Tetragonal AgMgZnGaS4 from first principles

This crystal was built from AgZn2GaS4 (I-42m; itself a constructed crystal) by replacing 50% of the Zn by Mg in an ordered pattern.

How was it computed?
r2SCAN: meta-GGA DFT (our DFT code), gave the structure
HSE06: hybrid DFT (VASP), relaxed for itself
PBEsol: plane-wave DFT (our DFT code), relaxed for itself
SevenNet-0: machine-learned potential, relaxed for itself

Computing times, on virtual CPUs of a shared AMD EPYC server
Method | k-points | One run
r2SCAN (our DFT code) | 6×6×6 | 68 s on 1 CPU
PBEsol (our DFT code) | 6×6×6 | 37 s on 1 CPU
r2SCAN+D4 (our DFT code) | 6×6×6 | 34 s on 1 CPU
DD-RSH-CAM (our DFT code) | 4×4×4 | 72 s on 2 CPUs
HSE06 (VASP) | 3×3×3 | not given
SevenNet-0 | n/a | under 1 s on 1 CPU
One run is the wall time to compute the 8-atom cell from scratch, at fixed geometry with those k-points, plus any analysis of its bands, orbitals and charges, which differs between methods. One run of DD-RSH-CAM (our DFT code) leaves out the run for its permittivity. Semilocal runs correct the energies, forces and stresses of HSE06 (VASP) for a coarse k-mesh, and a single run's time leaves them out.

The formation energy's elemental references include the S8 molecule. The HSE06 k-mesh is coarse, which can put its gap about 0.05 eV off.

Where are the atoms?
{"space_group": "I-4 (No. 82)", "abc_angstrom": [5.656, 5.656, 10.648], "angles": [90, 90, 90], "sites": [["S", "8g", 0.2619, 0.2783, 0.1267], ["Mg", "2d", 0.5, 0, 0.25], ["Zn", "2c", 0, 0.5, 0.25], ["Ga", "2b", 0, 0, 0.5], ["Ag", "2a", 0, 0, 0]]}

Mg has 4 S at 2.45 Å; Zn has 4 S at 2.34 Å; Ga has 4 S at 2.28 Å.

What does the calculation predict?
Property | r2SCAN | HSE06 | PBEsol | SevenNet-0
Band gap (eV) | 2.41 | 3.05 | 1.78 | n/a
Formation energy (eV/atom) | −0.990 | −0.935 | −0.828 | −0.805
Volume per atom (Å³) | 21.29 | 21.46 | 20.88 | 21.90
Mean static permittivity | 8.0 | n/a | 8.7 | n/a
Bulk modulus (GPa) | n/a | n/a | 70 | 59
Harmonic-mean electron mass (m_e) | 0.219 | 0.218 | 0.186 | n/a
Harmonic-mean hole mass (m_e) | 0.74 | 0.75 | 0.55 | n/a

In r2SCAN the gap is direct; the valence edge is mainly S p and Ag d.

What is known of its stability?
At 0 K, r2SCAN finds no imaginary vibration at the zone centre.